Relaxed structures: Fm-3m TaN(100) on I41/amd Sn(110)

7 cells of TaN(100) on 5 of Sn(110), with [001] along [1-1-1]; the film is strained by +2.4% and −4.8% in the plane and +0.9% along its normal. The learned potential PET-MAD placed the film on the substrate, for up to three pairs of terminations. DFT then relaxed up to 6 Å on each side of the interface, with the rest of the substrate held and the rest of the film rigid, and the same atoms of each slab alone.

The interface (42 N, 30 Sn and 42 Ta atoms), relaxed in r2SCAN+rVV10:
114
Lattice="-1.5926 4.127 0 -14.3337 -4.127 0 0 0 38.4" pbc="T T F"
Sn -14.329 0.005 7.014
Sn -11.144 0.005 7.014
Sn -7.958 0.005 7.014
Sn -4.773 0.005 7.014
Sn -1.588 0.005 7.014
Sn -13.526 -2.059 9
Sn -10.341 -2.059 9
Sn -7.156 -2.059 9
Sn -5.563 2.068 9
Sn -2.378 2.068 9
Sn -14.323 -4.122 11.134
Sn -12.731 0.005 11.134
Sn -9.546 0.005 11.134
Sn -6.36 0.005 11.134
Sn -3.175 0.005 11.134
Sn -11.924 -2.071 13.184
Sn -8.748 -2.05 13.154
Sn -7.151 2.089 13.172
Sn -3.934 2.07 13.191
Sn -0.818 2.063 13.188
Sn -11.112 -0.169 15.334
Sn -4.736 -0.071 15.277
Sn -14.403 0.086 15.268
Sn -8.069 0.228 15.305
Sn -1.599 -0.036 15.457
Sn -13.539 -1.904 17.226
Sn -5.501 1.945 17.23
Sn -10.277 -2.283 17.269
Sn -7.154 -1.704 17.259
Sn -2.34 2.033 17.446
N -11.412 -0.797 19.948
N -4.809 -0.321 19.958
N -14.163 0.345 19.971
N -7.587 0.892 20.002
Ta -10.654 -2.884 20.132
N -8.668 -2.124 20.074
Ta -13.333 -1.711 20.133
Ta -6.759 -1.156 20.146
N -0.903 1.362 20.122
Ta -5.629 1.743 20.136
N -3.734 2.8 20.114
Ta -2.951 0.711 20.155
Ta -1.692 3.436 20.184
Ta -9.478 -0.069 20.262
Ta -8.746 -1.954 22.233
Ta -11.406 -0.956 22.186
Ta -4.872 -0.211 22.176
Ta -14.091 0.167 22.172
Ta -7.445 0.823 22.203
Ta -1.003 1.555 22.234
Ta -3.616 2.531 22.218
N -9.495 0.123 22.421
N -10.599 -3.011 22.476
N -13.322 -1.89 22.495
N -6.736 -1.25 22.459
N -2.85 0.478 22.463
N -5.612 1.882 22.497
N -1.764 3.624 22.456
N -11.401 -0.849 24.45
N -8.686 -1.995 24.482
N -4.825 -0.218 24.456
N -14.121 0.29 24.457
N -7.54 0.92 24.461
N -0.948 1.539 24.486
N -3.656 2.667 24.486
Ta -10.62 -2.907 24.73
Ta -13.329 -1.77 24.731
Ta -6.744 -1.138 24.731
Ta -9.493 0.075 24.744
Ta -2.87 0.598 24.719
Ta -5.628 1.857 24.736
Ta -1.75 3.615 24.741
Ta -8.67 -2.347 26.721
Ta -11.401 -1.168 26.721
Ta -4.803 -0.579 26.721
Ta -14.131 0.011 26.721
Ta -7.533 0.6 26.721
Ta -0.935 1.19 26.721
Ta -3.665 2.369 26.721
N -13.332 -2.059 26.947
N -6.734 -1.47 26.947
N -9.465 -0.291 26.947
N -2.867 0.299 26.947
N -12.195 0.889 26.947
N -5.597 1.478 26.947
N -1.729 3.247 26.947
N -8.673 -2.287 28.948
N -11.403 -1.108 28.948
N -4.805 -0.518 28.948
N -14.133 0.071 28.948
N -7.535 0.661 28.948
N -0.937 1.25 28.948
N -3.667 2.43 28.948
Ta -13.338 -1.997 29.207
Ta -6.74 -1.408 29.207
Ta -9.471 -0.229 29.207
Ta -2.873 0.361 29.207
Ta -12.201 0.951 29.207
Ta -5.603 1.54 29.207
Ta -1.735 3.309 29.207
Ta -8.683 -2.375 31.138
Ta -11.414 -1.196 31.138
Ta -4.816 -0.606 31.138
Ta -14.144 -0.017 31.138
Ta -7.546 0.573 31.138
Ta -0.948 1.163 31.138
Ta -3.678 2.342 31.138
N -13.347 -2.078 31.505
N -6.749 -1.488 31.505
N -9.479 -0.309 31.505
N -2.881 0.281 31.505
N -12.209 0.87 31.505
N -5.611 1.46 31.505
N -1.743 3.229 31.505

The strained slab of Fm-3m TaN(100) alone (42 N and 42 Ta atoms), relaxed in r2SCAN+rVV10:
84
Lattice="-1.5926 4.127 0 -14.3337 -4.127 0 0 0 25.6" pbc="T T F"
N -8.515 -2.028 6.959
N -11.247 -0.834 7
N -4.661 -0.24 7
N -13.96 0.308 7.001
N -7.375 0.906 6.998
N -0.785 1.528 7.019
N -3.501 2.666 7.019
Ta -10.443 -2.887 7.393
Ta -13.158 -1.761 7.394
Ta -6.587 -1.169 7.391
Ta -9.311 0.035 7.385
Ta -2.71 0.596 7.399
Ta -5.462 1.83 7.395
Ta -1.577 3.598 7.401
Ta -8.516 -2.027 9.306
Ta -11.198 -0.97 9.308
Ta -4.6 -0.331 9.315
Ta -14.023 0.393 9.319
Ta -7.425 1.029 9.307
Ta -0.721 1.39 9.328
Ta -3.568 2.795 9.33
N -13.199 -1.67 9.544
N -6.611 -1.03 9.544
N -9.314 0.035 9.535
N -2.742 0.737 9.544
N -12.01 1.092 9.544
N -5.424 1.732 9.544
N -1.546 3.449 9.544
N -8.521 -2.003 11.541
N -11.216 -0.954 11.544
N -13.99 0.4 11.549
N -7.404 1.036 11.539
N -4.637 -0.3 11.551
N -0.75 1.393 11.56
N -3.534 2.81 11.556
Ta -13.233 -1.659 11.839
Ta -6.633 -1.018 11.85
Ta -9.32 0.062 11.845
Ta -2.777 0.751 11.833
Ta -11.994 1.101 11.843
Ta -5.396 1.759 11.836
Ta -1.51 3.455 11.827
Ta -8.525 -2.098 13.813
Ta -11.255 -0.919 13.813
Ta -4.657 -0.329 13.813
Ta -13.985 0.26 13.813
Ta -7.387 0.85 13.813
Ta -0.789 1.439 13.813
Ta -3.519 2.619 13.813
N -10.457 -2.989 14.038
N -13.187 -1.81 14.038
N -6.589 -1.22 14.038
N -9.319 -0.041 14.038
N -2.721 0.548 14.038
N -5.451 1.727 14.038
N -1.583 3.496 14.038
N -8.527 -2.038 16.039
N -11.258 -0.858 16.039
N -4.659 -0.269 16.039
N -13.988 0.321 16.039
N -7.39 0.91 16.039
N -0.792 1.5 16.039
N -3.522 2.679 16.039
Ta -10.463 -2.927 16.298
Ta -13.193 -1.748 16.298
Ta -6.595 -1.158 16.298
Ta -9.325 0.021 16.298
Ta -2.727 0.61 16.298
Ta -5.457 1.789 16.298
Ta -1.589 3.558 16.298
Ta -8.538 -2.125 18.229
Ta -11.268 -0.946 18.229
Ta -4.67 -0.357 18.229
Ta -13.998 0.233 18.229
Ta -7.4 0.822 18.229
Ta -0.802 1.412 18.229
Ta -3.532 2.591 18.229
N -10.471 -3.007 18.596
N -13.201 -1.828 18.596
N -6.603 -1.239 18.596
N -9.334 -0.059 18.596
N -2.736 0.53 18.596
N -5.466 1.709 18.596
N -1.598 3.478 18.596
